Relaxed structures: HfC on BP(110)

The contact is strained to fit the semiconductor's face, in one or more orientations, and the learned potential PET-MAD chose the terminations. DFT then relaxed each cell, with the semiconductor's middle held.

A periodic cell with two interfaces (B24C13Hf16P26), relaxed in r2SCAN:
79
Lattice="3.2046 4.532 0 -3.2046 4.532 0 -0.0108 0.0879 33.3231" pbc="T T T"
P 0 3.399 0.801
B -1.602 6.798 0.801
B 1.602 6.798 0.801
P 0 7.931 0.801
B 0 4.532 2.403
P -1.602 5.665 2.403
P 1.602 5.665 2.403
B 0 9.064 2.403
P 0 3.399 4.006
B -1.602 6.798 4.006
B 1.602 6.798 4.006
P 0 7.931 4.006
B -0.001 4.538 5.594
P -1.606 5.661 5.599
P 1.605 5.661 5.599
B 0 9.055 5.644
B -1.585 2.26 7.189
B 1.583 2.26 7.188
P -0.001 3.39 7.169
P -0.001 7.892 7.28
B -0.003 4.564 8.702
P -1.635 5.643 8.754
P 1.629 5.644 8.754
B -0.003 8.88 9.018
P -0.003 3.708 10.424
C -0.002 8.312 10.598
Hf -0.006 6.19 10.836
Hf -0.005 1.37 10.924
C -1.593 6.061 12.423
C 1.582 6.062 12.418
Hf -1.618 3.79 12.512
Hf 1.604 3.79 12.512
Hf -0.005 1.524 14.141
C -0.006 3.79 14.069
Hf -0.008 6.055 14.13
C -0.005 8.322 14.078
Hf -1.609 3.785 15.779
Hf 1.595 3.789 15.78
C -1.611 6.055 15.753
C 1.597 6.055 15.761
Hf -0.005 1.521 17.395
C -0.005 3.789 17.424
Hf -0.008 6.053 17.394
C -0.008 8.32 17.424
Hf -1.61 3.811 19.059
Hf 1.595 3.758 19.055
C -1.61 6.053 19.084
C 1.595 6.051 19.111
Hf -0.039 1.519 20.623
Hf 0.024 6.051 20.621
C -0.02 3.789 20.806
C 0.007 8.321 20.808
Hf 1.596 3.562 22.369
Hf -1.608 3.976 22.377
P 1.592 6.002 22.791
P 0.001 3.463 24.545
B -1.61 6.842 24.499
P -0.018 7.996 24.545
B -1.611 2.342 24.556
B -0.009 0.094 26.119
B -0.009 4.626 26.119
P -1.611 5.742 26.081
P 1.593 5.734 26.124
B 1.592 2.349 27.704
B -1.612 2.356 27.715
P -0.008 3.484 27.716
P -0.011 8.016 27.716
B -0.011 0.088 29.317
B -0.011 4.62 29.317
P -1.613 5.753 29.317
P 1.591 5.753 29.317
B -1.613 2.354 30.92
B 1.591 2.354 30.92
P -0.011 3.487 30.92
P -0.011 8.019 30.92
B -0.011 0.088 32.522
B -0.011 4.62 32.522
P -1.613 5.753 32.522
P 1.591 5.753 32.522
